Relaxed point defects in CuAlSTe (I212121)

Each is one defect in a periodic cell, named by the atoms that it adds and removes. Nearby atoms may have rearranged, and its site needn't be the most stable one. Unless it was free, the lattice is the bulk crystal's, which may come from another functional.

Al in place of one Te atom (Al13Cu12S12Te11, charge +3), loosely relaxed in r2SCAN:
48
Lattice="8.5331 2.838 5.6007 8.5331 -2.838 -5.6007 0 11.3519 0" pbc="T T T"
Al 8.836 -0.467 -4.382
Cu 8.642 6.917 -3.804
Cu 8.372 1.812 -3.615
S 12.748 0.029 -2.766
S 7.024 5.64 -2.775
S 12.758 5.691 -2.826
S 4.276 8.441 -2.752
S 6.98 -0.039 -2.721
S 10.132 2.865 -2.721
S 10.08 8.421 -2.727
Cu 8.598 4.296 -1.695
Cu 14.12 4.267 -1.652
Cu 8.534 9.842 -1.72
Cu 2.815 9.93 -1.669
Al 11.408 1.391 -1.488
Al 5.578 1.536 -1.494
Al 5.631 7.003 -1.526
Al 11.498 7.083 -1.503
Te 13.047 8.645 -0.087
Te 4.097 0.062 -0.002
Te 7.226 2.873 -0.03
Te 4.231 5.431 0.044
Te 15.709 5.473 -0.045
Te 9.999 5.622 0.017
Te 1.45 8.553 0.004
Te 7.015 8.604 -0.025
Te 10.027 11.112 -0.046
Te 12.779 2.914 0.061
Te 15.942 0.179 0.217
Al 8.619 1.247 1.473
Al 8.502 7.114 1.479
Al 14.301 7.05 1.534
Al 14.067 1.378 1.644
Al 2.903 7.088 1.561
Cu 11.493 9.753 1.641
Cu 5.627 10.031 1.604
Al 2.738 1.515 1.682
Cu 5.838 4.17 1.68
Cu 11.292 4.199 1.691
S 9.781 2.77 2.748
S 12.857 5.684 2.721
S 9.841 8.497 2.744
S 7.123 5.797 2.806
S 7.214 11.335 2.783
Al 7.783 3.698 3.265
Cu 11.617 7.407 3.559
Cu 5.974 12.994 3.854
Al 8.58 9.913 4.038

Al in place of one Te atom (Al13Cu12S12Te11, charge -1), loosely relaxed in r2SCAN:
48
Lattice="8.5331 2.838 5.6007 8.5331 -2.838 -5.6007 0 11.3519 0" pbc="T T T"
Cu 8.521 1.499 -3.882
Cu 8.532 7.129 -3.893
S 7.071 0 -2.756
S 12.72 5.617 -2.795
S 7.018 5.667 -2.793
S 4.375 8.469 -2.826
S 10.096 8.464 -2.759
S 12.796 -0.026 -2.662
S 4.399 2.82 -2.743
S 10.04 2.84 -2.703
Cu 8.498 9.799 -1.657
Cu 14.163 4.18 -1.629
Cu 8.519 4.255 -1.639
Cu 2.896 9.866 -1.632
Al 5.705 1.374 -1.526
Al 11.401 1.374 -1.506
Al 5.555 6.949 -1.545
Al 11.441 7.095 -1.55
Cu 14.444 10.07 -1.503
Te 3.983 5.379 -0.085
Te 15.967 0.216 -0.009
Te 7.089 2.907 0.042
Te 9.972 5.612 0.017
Te 15.587 5.584 0.012
Te 7 8.482 -0.026
Te 1.405 8.557 0.04
Te 12.863 8.638 0.011
Te 9.896 11.214 -0.014
Te 4.283 11.251 0.043
Te 12.743 2.897 0.114
Al 1.359 3.112 0.284
Al 8.514 1.374 1.575
Al 14.3 1.416 1.574
Al 2.826 1.507 1.552
Cu 5.55 4.254 1.632
Al 2.828 7.028 1.583
Al 8.457 7.054 1.566
Al 14.214 7.081 1.579
Cu 5.706 9.901 1.695
Cu 11.36 9.926 1.653
Cu 11.263 4.349 1.829
S 7.068 5.658 2.719
S 9.878 2.706 2.811
S 9.8 8.513 2.753
S 7.18 11.334 2.844
Cu 10.508 6.383 3.539
Al 8.875 4.606 3.774
Al 8.507 9.905 4.072

Al in place of one Te atom (Al13Cu12S12Te11, charge -3, atomic moments summing to 0.8 μB), loosely relaxed in r2SCAN:
48
Lattice="8.5331 2.838 5.6007 8.5331 -2.838 -5.6007 0 11.3519 0" pbc="T T T"
Cu 8.54 7.119 -3.911
Cu 8.423 1.534 -3.76
S 4.471 2.715 -2.83
S 10.164 2.781 -2.817
S 7.032 5.629 -2.844
S 10.123 8.438 -2.779
S 4.419 8.481 -2.761
S 7.069 -0.107 -2.717
S 12.818 -0.067 -2.7
Cu 8.48 4.055 -1.833
Cu 2.869 9.897 -1.657
Al 5.718 1.323 -1.562
Cu 14.141 4.129 -1.635
Al 11.443 7 -1.632
Cu 8.564 9.745 -1.601
Al 11.502 1.377 -1.528
Al 5.694 6.99 -1.503
Cu 14.336 9.965 -1.504
Te 4.059 5.404 -0.217
Te 9.97 5.463 -0.242
Te 15.822 0.054 -0.012
Te 7.105 2.874 0.004
Te 15.627 5.575 -0.029
Te 12.795 8.538 0.013
Te 1.423 8.563 0.038
Te 4.26 11.268 0.044
Te 9.943 11.275 -0.033
Te 12.738 2.899 0.141
Te 7.219 8.357 0.082
Al 1.257 3.057 0.38
Al 14.279 1.366 1.549
Al 2.927 7.008 1.48
Al 8.573 1.439 1.604
Al 2.769 1.535 1.571
Cu 5.528 4.247 1.582
Al 14.222 7.029 1.569
Cu 5.801 9.887 1.564
Cu 11.439 10.036 1.651
Al 8.785 6.752 1.759
Cu 10.68 5.027 2.255
S 7.003 5.605 2.731
S 4.269 8.437 2.712
S 9.781 8.743 2.693
S 7.159 11.392 2.805
S 9.875 2.792 2.85
Cu 10.227 6.796 3.84
Al 8.809 4.716 3.935
Al 8.49 9.986 4.035

Al in place of one Te atom (Al13Cu12S12Te11, charge +2, atomic moments summing to 0.5 μB), loosely relaxed in r2SCAN:
48
Lattice="8.5331 2.838 5.6007 8.5331 -2.838 -5.6007 0 11.3519 0" pbc="T T T"
Al 8.887 -0.411 -4.432
Cu 8.648 6.908 -3.758
Cu 8.353 1.813 -3.633
S 12.746 0.021 -2.777
S 7.014 5.636 -2.765
S 12.757 5.676 -2.817
S 4.271 8.449 -2.751
S 6.943 -0.014 -2.698
S 10.13 2.853 -2.741
S 10.092 8.408 -2.69
Cu 14.134 4.241 -1.668
Cu 8.608 4.289 -1.713
Cu 2.812 9.94 -1.665
Cu 8.529 9.859 -1.713
Al 11.407 1.375 -1.513
Al 5.583 1.522 -1.503
Al 5.62 7.005 -1.529
Al 11.522 7.092 -1.486
Te 7.216 2.883 -0.057
Te 13.069 8.681 -0.094
Te 4.102 0.065 0.009
Te 12.786 2.884 0.05
Te 4.21 5.444 0.033
Te 15.68 5.498 -0.045
Te 10.012 5.616 0.015
Te 1.432 8.556 0.008
Te 7.021 8.581 -0.029
Te 10.008 11.144 -0.039
Te 16.016 0.226 0.317
Al 8.595 1.282 1.494
Al 8.5 7.087 1.492
Al 14.282 7.069 1.534
Al 2.891 7.092 1.557
Cu 11.48 9.768 1.626
Cu 5.618 10 1.599
Al 14.091 1.381 1.659
Al 2.731 1.512 1.7
Cu 5.827 4.181 1.66
Cu 11.302 4.177 1.686
S 12.85 5.682 2.717
S 9.844 8.494 2.731
S 9.78 2.779 2.765
S 7.156 5.775 2.815
S 7.223 11.29 2.766
Al 7.694 3.6 3.277
Cu 11.611 7.401 3.546
Cu 6.043 13.051 3.812
Al 8.578 9.904 4.028

Al in place of one Te atom (Al13Cu12S12Te11, charge -2, atomic moments summing to 0.4 μB), loosely relaxed in r2SCAN:
48
Lattice="8.5331 2.838 5.6007 8.5331 -2.838 -5.6007 0 11.3519 0" pbc="T T T"
Cu 8.548 7.116 -3.901
Cu 8.446 1.537 -3.793
S 4.484 2.753 -2.813
S 10.134 2.785 -2.784
S 7.038 5.647 -2.836
S 4.418 8.467 -2.784
S 7.082 -0.076 -2.715
S 12.809 -0.058 -2.697
S 10.115 8.423 -2.734
Cu 8.491 4.105 -1.789
Cu 2.891 9.884 -1.657
Al 5.728 1.351 -1.551
Cu 14.146 4.115 -1.633
Al 11.496 7.026 -1.614
Cu 8.514 9.735 -1.584
Al 11.475 1.366 -1.508
Al 5.638 6.949 -1.526
Cu 14.422 10.063 -1.499
Te 3.987 5.356 -0.184
Te 10.004 5.504 -0.225
Te 15.959 0.198 0.013
Te 7.109 2.89 0.009
Te 15.616 5.576 -0.037
Te 1.422 8.572 0.035
Te 12.858 8.594 0
Te 9.925 11.235 -0.023
Te 4.271 11.275 0.037
Te 12.736 2.892 0.139
Te 7.142 8.336 0.067
Al 1.133 2.892 0.423
Al 2.891 7.012 1.51
Al 8.564 1.423 1.585
Al 14.287 1.397 1.559
Al 2.784 1.465 1.621
Cu 5.517 4.236 1.571
Al 14.238 7.047 1.56
Cu 5.784 9.893 1.583
Al 8.744 6.79 1.703
Cu 11.423 9.993 1.653
Cu 10.785 5.066 2.203
S 7.001 5.605 2.697
S 4.268 8.431 2.721
S 9.773 8.695 2.724
S 9.903 2.764 2.806
S 7.157 11.4 2.81
Al 8.858 4.682 3.737
Cu 10.142 6.724 3.864
Al 8.48 9.99 4.038

Al in place of one Cu atom (Al13Cu11S12Te12, charge +2), loosely relaxed in r2SCAN:
48
Lattice="8.5331 2.838 5.6007 8.5331 -2.838 -5.6007 0 11.3519 0" pbc="T T T"
Cu 8.57 1.388 -3.926
Cu 8.491 7.06 -3.927
S 7.054 -0.063 -2.787
S 12.739 0.004 -2.817
S 4.341 2.816 -2.802
S 10.039 2.846 -2.813
S 7.007 5.66 -2.811
S 12.704 5.692 -2.804
S 4.304 8.517 -2.813
S 9.985 8.576 -2.791
Cu 2.876 4.289 -1.69
Cu 8.542 4.272 -1.7
Cu 14.225 4.282 -1.681
Cu 2.814 9.947 -1.686
Cu 14.243 9.936 -1.703
Al 11.431 1.468 -1.636
Al 5.62 7.045 -1.639
Al 8.529 9.941 -1.561
Al 5.653 1.443 -1.513
Al 11.39 7.073 -1.518
Te 1.429 2.934 -0.036
Te 7.127 2.923 -0.02
Te 12.797 2.93 -0.001
Te 4.283 5.6 0.014
Te 9.95 5.583 -0.003
Te 15.648 5.567 0.025
Te 7.053 8.543 0.008
Te 1.417 8.609 0.01
Te 12.822 8.594 -0.022
Te 4.248 11.247 0.003
Te 10.01 11.319 0.017
Te 15.656 11.257 -0.017
Al 14.176 1.351 1.498
Al 2.873 1.483 1.507
Al 2.839 7.108 1.547
Al 8.463 1.438 1.603
Al 8.592 7.069 1.601
Al 14.213 7.067 1.554
Cu 11.367 4.237 1.688
Cu 5.723 4.254 1.671
Cu 11.409 9.86 1.682
Cu 5.67 9.958 1.703
S 9.847 2.83 2.789
S 7.192 5.698 2.796
S 9.871 8.531 2.807
S 7.19 11.32 2.805
Al 8.525 4.266 4.026
Al 8.529 9.923 4.079

Al in place of one Cu atom (Al13Cu11S12Te12, charge +1, atomic moments summing to 0.4 μB), loosely relaxed in r2SCAN:
48
Lattice="8.5331 2.838 5.6007 8.5331 -2.838 -5.6007 0 11.3519 0" pbc="T T T"
Cu 8.539 1.407 -3.913
Cu 8.531 7.085 -3.91
S 12.728 0 -2.802
S 6.865 0.126 -2.794
S 10.037 2.842 -2.809
S 7.018 5.673 -2.796
S 10.18 8.38 -2.778
S 4.31 8.509 -2.814
Al 8.527 9.931 -1.874
Cu 14.268 4.198 -1.664
Cu 2.809 4.323 -1.654
Cu 8.54 4.267 -1.683
Cu 2.824 9.929 -1.671
Cu 14.247 9.955 -1.666
Al 11.389 1.432 -1.609
Al 5.65 7.077 -1.607
Al 5.541 1.533 -1.524
Al 11.527 6.977 -1.521
Te 1.425 2.913 0.022
Te 7.103 2.931 -0.015
Te 12.769 2.909 -0.006
Te 4.288 5.6 0.01
Te 9.967 5.585 -0.006
Te 15.63 5.579 0.026
Te 1.42 8.591 0.019
Te 7.119 8.586 -0.037
Te 12.826 8.597 -0.003
Te 4.252 11.261 0.004
Te 9.939 11.27 -0.026
Te 15.658 11.287 0.03
Al 14.172 1.413 1.547
Al 2.869 1.417 1.564
Al 8.473 1.425 1.574
Al 2.857 7.09 1.556
Al 8.585 7.088 1.573
Al 14.21 7.096 1.572
Cu 11.353 4.242 1.681
Cu 5.716 4.256 1.686
Cu 11.37 9.888 1.666
Cu 5.711 9.952 1.666
S 9.853 2.809 2.796
S 7.23 5.673 2.791
S 12.784 5.745 2.791
S 4.279 8.443 2.779
S 9.847 8.546 2.811
S 7.179 11.344 2.813
Al 8.549 4.251 4.042
Al 8.508 9.936 4.079

One Cu vacancy (Al24Cu23S24Te24, charge -1), relaxed in r2SCAN:
95
Lattice="-8.5331 -8.514 -5.6007 8.5331 -8.514 -5.6007 5.6887 -5.676 11.2013" pbc="T T T"
S 1.599 -17.114 -8.394
S -1.603 -14.101 -8.403
Al -2.902 -12.732 -7.19
Al 2.806 -12.817 -7.137
Te 1.31 -14.331 -5.702
Te 4.269 -16.967 -5.59
Te -1.43 -11.293 -5.614
Te 4.254 -11.3 -5.612
Te -4.252 -8.577 -5.608
Te 1.418 -8.578 -5.612
Te 7.103 -8.563 -5.561
Al 0.033 -12.8 -4.089
Cu 2.79 -15.559 -3.991
Al 5.691 -12.753 -4.024
Al -5.68 -7.145 -3.995
Al 0 -7.096 -4.04
Al 5.674 -7.039 -4.006
Cu -2.834 -9.945 -3.947
Cu 2.852 -9.929 -3.941
Cu 8.563 -9.923 -3.916
S 4.349 -19.867 -2.793
S 1.334 -17.031 -2.819
S -1.327 -14.198 -2.826
S 4.338 -14.188 -2.822
S -4.301 -11.399 -2.807
S 1.339 -11.355 -2.825
S 7.031 -11.338 -2.792
S -1.342 -8.512 -2.804
S 4.345 -8.504 -2.804
S -4.346 -5.679 -2.797
S 1.34 -5.674 -2.809
Cu 2.833 -18.442 -1.672
Cu -2.81 -12.805 -1.674
Cu 2.847 -12.76 -1.676
Cu 8.543 -12.752 -1.661
Cu -2.849 -7.098 -1.66
Cu 2.844 -7.089 -1.666
Al 0.004 -15.61 -1.592
Al 5.678 -15.602 -1.577
Al -5.63 -9.969 -1.584
Al -0.001 -9.945 -1.585
Al 0.005 -4.258 -1.564
Al 5.727 -9.876 -1.541
Te 7.228 -8.368 -0.109
Te 7.111 -19.821 0.043
Te 4.259 -17.089 -0.008
Te 1.416 -14.114 -0.019
Te 7.116 -14.129 -0.011
Te -1.421 -11.42 -0.001
Te 4.277 -11.397 -0.02
Te 9.968 -11.409 0.001
Te 1.415 -8.451 -0.012
Te -1.426 -5.735 0.005
Te 4.27 -5.744 -0.002
Te 1.428 -2.772 -0.002
Al 8.496 -9.899 1.513
Al 2.834 -15.598 1.551
Al 8.525 -15.619 1.575
Cu 5.686 -12.765 1.641
Al -2.842 -9.933 1.572
Al 2.847 -9.931 1.556
Cu 5.745 -7.15 1.602
Al 2.855 -4.266 1.559
Cu 5.654 -18.449 1.682
Cu 0.004 -12.773 1.663
Cu 11.378 -12.772 1.66
Cu -0.002 -7.101 1.662
S 1.459 -16.979 2.783
S 7.189 -17.037 2.803
S -1.513 -14.177 2.803
S 4.185 -14.185 2.783
S 9.87 -14.192 2.799
S 1.507 -11.349 2.797
S 7.18 -11.341 2.773
S -1.498 -8.522 2.812
S 4.192 -8.508 2.776
S 1.504 -5.676 2.797
Cu -0.015 -15.579 3.941
Cu 5.677 -15.618 3.929
Cu 5.687 -9.927 3.924
Cu 11.383 -15.597 3.954
Al 2.851 -12.771 4.025
Al 8.516 -12.76 4.012
Cu -0.01 -9.958 3.962
Al 2.849 -7.099 4.022
Al -2.852 -12.767 4.059
Te 4.269 -11.281 5.593
Te 9.934 -11.28 5.58
Te 1.426 -8.58 5.601
Te 7.107 -8.566 5.591
Te 4.272 -5.615 5.594
Al 5.689 -7.093 7.172
Cu 2.844 -9.94 7.269
Cu 8.526 -9.925 7.251
S 4.349 -8.512 8.405
